Computed properties of Ca2Pt2Hg (Immm)

This crystal was modelled from Ca2Pt2Zn (Immm; itself a constructed crystal) by replacing Zn by Hg.

Structure relaxed by r2SCAN in a DFT program. Relaxed separately: the hybrid HSE06, PBEsol and the hybrid HISS+SOC.

Computing times, on virtual CPUs of a shared AMD EPYC server
Method | k-points | One run
r2SCAN | 11×11×11 | 2.3 min on 1 CPU
PBEsol | 11×11×11 | 92 s on 1 CPU
r2SCAN+SOC | 11×11×11 | 1.7 min on 4 CPUs
HSE06 | 9×9×9 | 76 s on 8 CPUs
HISS+SOC | 9×9×9 | 2.9 min on 16 CPUs
One run is the wall time to compute the 5-atom cell from scratch, at fixed geometry with those k-points, plus any analysis of its bands, orbitals and charges, which differs between methods.

HSE06 tends to make a metal's bands too wide and its moments too large, so a GGA is often nearer to measurement. HISS+SOC tends to make a metal's bands too wide and its moments too large, so a GGA is often nearer to measurement. HISS is a doubly range-separated hybrid on PBE, with exact exchange only at middle range. The density of states is a broadened average over interpolated bands, and can be 20% or more from the value at the Fermi level itself.

data_Ca2Pt2Hg
_symmetry_space_group_name_H-M 'Immm'
_symmetry_Int_Tables_number 71
_cell_length_a 4.488
_cell_length_b 5.89
_cell_length_c 8.424
_cell_angle_alpha 90
_cell_angle_beta 90
_cell_angle_gamma 90
loop_
_atom_site_label
_atom_site_fract_x
_atom_site_fract_y
_atom_site_fract_z
Ca1 0 0 0.2983
Hg1 0.5 0 0
Pt1 0 0.2769 0

At 0 K, PBEsol finds no imaginary vibration at the zone centre.

Property | r2SCAN | HSE06 | PBEsol | HISS+SOC
Formation energy (eV/atom) | −0.884 | −0.884 | −0.797 | n/a
Volume per atom (Å³) | 22.27 | 22.54 | 21.75 | 22.34
Bulk modulus (GPa) | 83 | 79 | 86 | n/a
Density of states at E_F (states/eV per atom) | 0.41 | 0.33 | 0.43 | 0.33
Shear modulus (GPa) | 29 | 30 | 30 | n/a
Debye temperature from elasticity (K) | 202 | 204 | 206 | n/a
Highest phonon at Γ (cm⁻¹) | n/a | 218 | 222 | n/a

It has no band gap in r2SCAN. It has none in HSE06 or HISS+SOC either.